Relaxed point defects in ZrSi2 (Cmcm)

Each is one defect in a periodic cell, named by the atoms that it adds and removes. Nearby atoms may have rearranged, and its site needn't be the most stable one. Unless it was free, the lattice is the bulk crystal's, which may come from another functional.

Ru in place of one Zr atom (RuSi36Zr17), relaxed in r2SCAN:
54
Lattice="-5.5304 -7.434 0 0 -14.868 0 0 0 10.9996" pbc="T T T"
Si -3.664 -18.578 0.917
Si -1.81 -15.675 0.917
Zr -3.681 -13.346 0.917
Ru 0 -12.684 0.917
Si -1.867 -11.144 0.917
Si 0 -8.259 0.917
Si -3.72 -8.241 0.917
Zr -1.849 -5.912 0.917
Si 0 -3.771 0.917
Si -1.672 -14.043 2.638
Si -3.859 -6.609 2.638
Zr -3.686 -16.455 2.744
Si -3.668 -11.183 2.724
Zr -1.844 -9.021 2.744
Si 0 -6.705 2.741
Si -1.862 -3.749 2.724
Si 0 -11.121 2.779
Zr 0 -1.626 2.782
Si -3.699 -18.599 4.576
Si -1.837 -15.601 4.55
Zr -3.662 -13.319 4.559
Zr 0 -13.31 4.604
Si -1.831 -11.165 4.576
Si -3.694 -8.167 4.55
Si 0 -8.222 4.594
Zr -1.869 -5.885 4.559
Si 0 -3.753 4.579
Zr -3.672 -16.446 6.416
Si -1.838 -14.126 6.416
Si -3.696 -11.173 6.416
Si 0 -11.153 6.416
Zr -1.858 -9.012 6.416
Si -3.693 -6.692 6.416
Si 0 -6.656 6.416
Si -1.835 -3.738 6.416
Zr 0 -1.585 6.416
Zr 0 -13.31 8.228
Si 0 -8.222 8.239
Si -3.699 -18.599 8.256
Si -1.837 -15.601 8.283
Zr -3.662 -13.319 8.274
Si -1.831 -11.165 8.256
Si -3.694 -8.167 8.283
Zr -1.869 -5.885 8.274
Si 0 -3.753 8.254
Zr -3.686 -16.455 10.089
Si -3.668 -11.183 10.109
Si 0 -11.121 10.054
Zr -1.844 -9.021 10.089
Si 0 -6.705 10.092
Si -1.862 -3.749 10.109
Zr 0 -1.626 10.051
Si -1.672 -14.043 10.195
Si -3.859 -6.609 10.195

Ru in place of one Si atom (RuSi35Zr18), relaxed in r2SCAN:
54
Lattice="-5.5304 -7.434 0 0 -14.868 0 0 0 10.9996" pbc="T T T"
Si -3.702 -18.59 0.917
Si -1.807 -15.767 0.917
Zr -3.688 -13.27 0.917
Zr 0 -13.326 0.917
Si -1.828 -11.156 0.917
Si -3.724 -8.333 0.917
Si 0 -8.143 0.917
Zr -1.842 -5.836 0.917
Ru 0 -3.563 0.917
Si -1.849 -14.149 2.725
Si -3.728 -11.151 2.696
Si 0 -11.156 2.739
Si -3.681 -6.715 2.725
Si 0 -6.59 2.75
Si -1.802 -3.717 2.696
Zr -3.711 -16.429 2.759
Zr -1.819 -8.995 2.759
Zr 0 -1.584 2.815
Si -3.676 -18.584 4.561
Si -1.855 -15.632 4.598
Zr -3.678 -13.305 4.589
Zr 0 -13.303 4.576
Si -1.855 -11.15 4.561
Si -3.675 -8.198 4.598
Si 0 -8.168 4.572
Zr -1.853 -5.871 4.589
Si 0 -3.737 4.603
Zr -3.695 -16.431 6.416
Si -1.837 -14.08 6.416
Si -3.688 -11.154 6.416
Si 0 -11.156 6.416
Zr -1.835 -8.997 6.416
Si -3.693 -6.646 6.416
Si 0 -6.65 6.416
Si -1.842 -3.72 6.416
Zr 0 -1.564 6.416
Si -1.855 -15.632 8.235
Zr -3.678 -13.305 8.244
Si -3.675 -8.198 8.235
Zr -1.853 -5.871 8.244
Si 0 -3.737 8.23
Si -3.676 -18.584 8.272
Zr 0 -13.303 8.257
Si -1.855 -11.15 8.272
Si 0 -8.168 8.26
Zr 0 -1.584 10.018
Zr -3.711 -16.429 10.074
Si -1.849 -14.149 10.108
Si -3.728 -11.151 10.137
Si 0 -11.156 10.094
Zr -1.819 -8.995 10.074
Si -3.681 -6.715 10.108
Si 0 -6.59 10.083
Si -1.802 -3.717 10.137
